Relaxed surfaces of Hf5Si4 (P41212)

Miller indices refer to the conventional cell with roughly a = 7.0 Å, c = 12.8 Å. A slab's termination, or an adsorbate's site, needn't be the most stable one. Unless it was free, the lattice is the bulk crystal's, which may come from another functional.

A (101) slab with N added as an adsorbate (Hf40NSi32), relaxed in RPBE with the first 38 atoms held:
73
Lattice="7.1147 0 0 0 14.7908 0 0 0 27.4041" pbc="T T F"
Si 5.915 3.51 6.277
Si 4.432 14.505 6.377
Hf 6.805 1.061 6.848
Si 2.257 6.781 6.9
Hf 3.699 2.188 7.026
Hf 1.094 4.412 7.433
Si 5.822 10.082 7.466
Hf 4.575 5.439 7.653
Hf 6.077 12.848 7.755
Hf 1.26 10.732 7.981
Hf 7.075 7.765 8.067
Hf 3.597 8.685 8.265
Hf 2.463 13.808 8.392
Si 3.937 11.366 8.529
Si 4.891 0.347 8.689
Si 1.515 1.912 8.688
Hf 5.852 2.886 9.084
Si 3.245 3.719 9.257
Si 6.731 5.437 9.457
Hf 2.339 6.237 9.715
Si 4.988 7.197 9.923
Si 1.487 8.815 10.022
Si 0.37 12.409 9.979
Hf 7.108 0.348 10.21
Hf 6.045 10.023 10.362
Hf 4.808 13.074 10.556
Hf 3.536 1.381 10.87
Hf 1.073 3.668 10.879
Hf 2.556 11.105 10.875
Si 2.099 13.821 11.211
Hf 4.651 4.739 11.492
Hf 0.009 7.094 11.557
Si 6.09 2.399 11.838
Hf 3.581 8.106 12.098
Si 2.146 5.675 12.395
Si 1.051 9.517 12.407
Si 4.609 10.929 12.498
Si 5.703 14.77 12.509
Hf 0.036 12.334 12.795
Si 2.534 3.259 13.066
Hf 3.567 13.362 13.332
Hf 1.09 0.924 13.407
Si 5.658 6.626 13.71
Hf 4.633 1.991 14.03
Hf 7.084 4.269 14.049
Hf 6.12 9.337 14.05
Hf 1.251 7.364 14.354
Hf 2.509 10.421 14.529
Hf 3.557 5.299 14.707
Si 5.076 11.652 14.782
Si 3.935 8.031 14.965
Si 1.437 13.273 14.958
Hf 5.896 14.214 15.188
Si 3.166 0.216 15.433
Si 6.808 1.924 15.662
Hf 2.292 2.758 15.825
Si 5.069 3.724 16.231
Si 1.336 5.297 16.224
Si 0.382 9.066 16.362
Hf 6.027 6.614 16.541
Hf 0.036 11.775 16.631
Hf 3.587 12.651 16.819
Hf 4.833 9.838 17.035
Hf 1.016 0.169 17.248
Hf 2.504 7.582 17.186
Si 2.221 10.336 17.383
Hf 4.637 1.19 17.472
Hf 0.142 3.436 17.891
N 5.363 11.773 17.868
Hf 3.241 4.578 18.058
Si 5.82 13.599 18.074
Si 0.863 5.918 18.534
Si 2.366 2.112 18.619

A (110) slab with O added as an adsorbate (Hf40OSi32), relaxed in RPBE with the first 36 atoms held:
73
Lattice="10.0617 0 0 0 12.9672 0 0 0 23.5524" pbc="T T F"
Si 9.551 4.328 6.129
Si 0.511 8.639 6.129
Si 3.839 4.118 6.153
Si 6.222 8.849 6.153
Hf 5.031 6.484 6.3
Hf 6.774 3.787 6.626
Hf 1.716 6.067 6.555
Hf 8.346 6.9 6.555
Hf 3.288 9.18 6.626
Si 1.754 0.747 6.827
Si 8.308 12.22 6.827
Hf 9.345 1.718 7.114
Hf 0.717 11.249 7.114
Hf 4.264 1.693 7.258
Hf 5.798 11.274 7.258
Si 6.793 1.003 7.612
Si 3.268 11.965 7.612
Hf 1.765 3.24 7.92
Hf 8.297 9.728 7.92
Si 6.758 5.633 8.464
Si 3.304 7.334 8.464
Hf 4.299 4.843 8.818
Hf 9.339 4.875 8.779
Hf 0.722 8.093 8.779
Hf 5.763 8.125 8.818
Si 1.748 5.613 9.364
Si 8.313 7.354 9.364
Hf 5.031 0 9.693
Hf 1.713 0.359 9.71
Si 9.76 2.269 9.68
Hf 6.776 2.855 9.747
Hf 3.286 10.113 9.747
Si 0.301 10.698 9.68
Hf 8.349 12.608 9.71
Si 3.692 2.376 9.751
Si 6.37 10.591 9.751
Hf 1.746 3.627 11.308
Si 8.735 4.097 11.3
Hf 6.75 6.112 11.335
Hf 3.321 6.852 11.341
Si 1.322 8.868 11.297
Hf 8.315 9.336 11.298
Si 4.737 4.209 11.372
Hf 0.004 6.488 11.359
Si 5.344 8.752 11.362
Si 6.774 0.878 11.684
Si 3.285 12.107 11.687
Hf 0.728 11.335 12.249
Hf 4.313 1.611 12.277
Hf 9.323 1.628 12.255
Hf 5.761 11.359 12.276
Si 8.319 12.067 12.453
Si 1.73 0.861 12.604
Hf 6.807 3.239 13.146
Hf 3.27 9.719 13.106
Si 1.777 5.493 13.449
Si 8.293 7.485 13.446
Hf 9.311 4.812 13.773
Hf 0.753 8.201 13.798
Hf 4.333 4.779 13.939
Hf 5.739 8.168 13.929
Si 6.8 5.718 14.232
Si 3.266 7.249 14.231
Hf 1.783 2.717 14.438
Hf 8.227 10.334 14.432
Hf 3.339 12.568 14.521
Hf 6.819 0.346 14.553
Si 4.568 2.168 14.917
Si 8.975 2.419 14.882
Si 1.302 10.625 14.865
Si 5.342 10.704 14.871
Hf 10.028 12.942 14.856
O 8.266 12.095 15.56

A (101) slab with O added as an adsorbate (Hf40OSi32), relaxed in RPBE with the first 38 atoms held:
73
Lattice="7.1147 0 0 0 14.7908 0 0 0 27.4041" pbc="T T F"
Si 5.915 3.51 6.277
Si 4.432 14.505 6.377
Hf 6.805 1.061 6.848
Si 2.257 6.781 6.9
Hf 3.699 2.188 7.026
Hf 1.094 4.412 7.433
Si 5.822 10.082 7.466
Hf 4.575 5.439 7.653
Hf 6.077 12.848 7.755
Hf 1.26 10.732 7.981
Hf 7.075 7.765 8.067
Hf 3.597 8.685 8.265
Hf 2.463 13.808 8.392
Si 3.937 11.366 8.529
Si 4.891 0.347 8.689
Si 1.515 1.912 8.688
Hf 5.852 2.886 9.084
Si 3.245 3.719 9.257
Si 6.731 5.437 9.457
Hf 2.339 6.237 9.715
Si 4.988 7.197 9.923
Si 1.487 8.815 10.022
Si 0.37 12.409 9.979
Hf 7.108 0.348 10.21
Hf 6.045 10.023 10.362
Hf 4.808 13.074 10.556
Hf 3.536 1.381 10.87
Hf 1.073 3.668 10.879
Hf 2.556 11.105 10.875
Si 2.099 13.821 11.211
Hf 4.651 4.739 11.492
Hf 0.009 7.094 11.557
Si 6.09 2.399 11.838
Hf 3.581 8.106 12.098
Si 2.146 5.675 12.395
Si 1.051 9.517 12.407
Si 4.609 10.929 12.498
Si 5.703 14.77 12.509
Hf 0.024 12.34 12.807
Si 2.532 3.265 13.072
Hf 3.57 13.357 13.343
Hf 1.092 0.923 13.415
Si 5.657 6.619 13.691
Hf 4.632 1.994 14.03
Hf 7.093 4.281 14.051
Hf 6.115 9.337 14.057
Hf 1.244 7.363 14.342
Hf 2.472 10.443 14.542
Hf 3.554 5.316 14.713
Si 3.885 8.049 14.84
Si 5.056 11.642 14.879
Si 1.43 13.254 14.973
Hf 5.895 14.211 15.187
Si 3.169 0.223 15.438
Si 6.799 1.937 15.655
Hf 2.293 2.767 15.824
Si 5.071 3.747 16.243
Si 1.336 5.321 16.223
Si 0.463 9.087 16.33
Hf 5.959 6.667 16.606
Hf 0.065 11.757 16.632
Hf 3.512 12.689 16.83
Hf 4.825 9.694 16.939
Hf 1.008 0.194 17.247
Hf 2.645 7.583 17.182
Si 2.278 10.364 17.427
Hf 4.647 1.227 17.466
O 4.682 7.794 17.849
Hf 0.157 3.467 17.881
Si 5.815 13.652 17.994
Hf 3.196 4.491 18.082
Si 0.908 5.956 18.544
Si 2.338 2.085 18.654

A (101) slab with O added as an adsorbate (Hf40OSi32), relaxed in RPBE with the first 38 atoms held:
73
Lattice="7.1147 0 0 0 14.7908 0 0 0 27.4041" pbc="T T F"
Si 5.915 3.51 6.277
Si 4.432 14.505 6.377
Hf 6.805 1.061 6.848
Si 2.257 6.781 6.9
Hf 3.699 2.188 7.026
Hf 1.094 4.412 7.433
Si 5.822 10.082 7.466
Hf 4.575 5.439 7.653
Hf 6.077 12.848 7.755
Hf 1.26 10.732 7.981
Hf 7.075 7.765 8.067
Hf 3.597 8.685 8.265
Hf 2.463 13.808 8.392
Si 3.937 11.366 8.529
Si 4.891 0.347 8.689
Si 1.515 1.912 8.688
Hf 5.852 2.886 9.084
Si 3.245 3.719 9.257
Si 6.731 5.437 9.457
Hf 2.339 6.237 9.715
Si 4.988 7.197 9.923
Si 1.487 8.815 10.022
Si 0.37 12.409 9.979
Hf 7.108 0.348 10.21
Hf 6.045 10.023 10.362
Hf 4.808 13.074 10.556
Hf 3.536 1.381 10.87
Hf 1.073 3.668 10.879
Hf 2.556 11.105 10.875
Si 2.099 13.821 11.211
Hf 4.651 4.739 11.492
Hf 0.009 7.094 11.557
Si 6.09 2.399 11.838
Hf 3.581 8.106 12.098
Si 2.146 5.675 12.395
Si 1.051 9.517 12.407
Si 4.609 10.929 12.498
Si 5.703 14.77 12.509
Hf 0.023 12.339 12.8
Si 2.542 3.25 13.068
Hf 1.096 0.917 13.413
Hf 3.57 13.368 13.355
Si 5.644 6.625 13.679
Hf 4.637 1.973 14.03
Hf 7.092 4.281 14.013
Hf 6.109 9.341 14.024
Hf 1.242 7.368 14.348
Hf 2.482 10.421 14.541
Hf 3.534 5.319 14.689
Si 3.924 8.041 14.921
Si 5.041 11.632 14.875
Si 1.428 13.255 14.965
Hf 5.906 14.216 15.209
Si 3.197 0.23 15.502
Si 6.817 1.946 15.642
Hf 2.303 2.765 15.823
Si 5.08 3.768 16.153
Si 1.322 5.294 16.223
Si 0.369 9.065 16.374
Hf 5.994 6.632 16.504
Hf 0.044 11.743 16.606
Hf 3.497 12.663 16.831
Hf 4.812 9.72 16.917
Hf 2.524 7.588 17.139
Hf 1.041 0.154 17.252
Si 2.254 10.351 17.431
Hf 4.767 1.345 17.702
Hf 0.015 3.435 17.987
Si 5.792 13.603 17.978
Hf 3.244 4.606 18.062
Si 0.884 5.944 18.53
Si 2.324 2.162 18.581
O 5.886 2.296 19.03
